Relaxed point defects in Mg4Te3S (Pmm2)

Each is one defect in a periodic cell, named by the atoms that it adds and removes. Nearby atoms may have rearranged, and its site needn't be the most stable one. Unless it was free, the lattice is the bulk crystal's, which may come from another functional.

One interstitial Li atom (LiMg32S8Te24), relaxed in r2SCAN+rVV10 with the lattice free:
65
Lattice="-8.8489 -8.9113 0 -8.849 8.9113 0 26.5468 0 -12.3313" pbc="T T T"
Mg 17.695 0.006 -12.169
Mg 13.27 -4.45 -11.955
Mg 13.27 4.462 -11.955
Mg 17.695 -4.452 -11.934
Mg 17.695 4.464 -11.934
S 11.057 -4.462 -10.746
S 15.484 -4.437 -10.746
Te 6.645 0.006 -10.705
Te 11.047 0.006 -10.705
S 15.484 4.449 -10.746
S 11.057 4.474 -10.746
Te 15.433 0.006 -10.646
Te 19.956 0.006 -10.646
Mg 11.065 -6.451 -9.283
Mg 6.636 -2.435 -9.33
Mg 11.055 -2.435 -9.33
Mg 15.475 -2.448 -9.283
Mg 6.636 2.447 -9.33
Mg 11.055 2.447 -9.33
Mg 15.475 2.46 -9.283
Mg 11.065 6.463 -9.283
Te 8.846 -2.38 -7.654
Te 8.846 2.392 -7.654
Te 8.846 -6.55 -7.63
Te 4.443 -2.363 -7.632
Te 13.249 -2.363 -7.632
Te 4.443 2.375 -7.632
Te 13.249 2.375 -7.632
Te 8.846 6.562 -7.63
Mg 8.846 0.006 -6.305
Mg -0.003 0.006 -6.187
Mg 4.369 0.006 -6.237
Mg 13.322 0.006 -6.237
Mg -0.003 -4.441 -5.795
Mg 4.421 -4.45 -5.791
Mg -0.003 4.453 -5.795
Mg 4.421 4.462 -5.791
S -2.215 -4.435 -4.578
S 2.208 -4.435 -4.578
Te -6.64 0.006 -4.558
Te 6.633 0.006 -4.558
S -2.215 4.447 -4.578
S 2.208 4.447 -4.578
Te -2.219 0.006 -4.522
Te 2.212 0.006 -4.522
Mg -2.264 -6.42 -3.151
Mg -6.591 -2.48 -3.151
Mg -6.591 2.492 -3.151
Mg -2.264 6.432 -3.151
Mg -2.214 -2.43 -3.14
Mg 2.207 -2.43 -3.14
Mg -2.214 2.442 -3.14
Mg 2.207 2.442 -3.14
Li -8.852 0.006 -2.986
Te -4.433 -6.546 -1.463
Te -4.422 -2.353 -1.463
Te -0.003 -2.381 -1.467
Te -8.852 -2.3 -1.48
Te -8.852 2.312 -1.48
Te -4.422 2.365 -1.463
Te -0.003 2.393 -1.467
Te -4.433 6.558 -1.463
Mg -13.288 0.006 -0.025
Mg -4.417 0.006 -0.025
Mg -0.003 0.006 -0.047
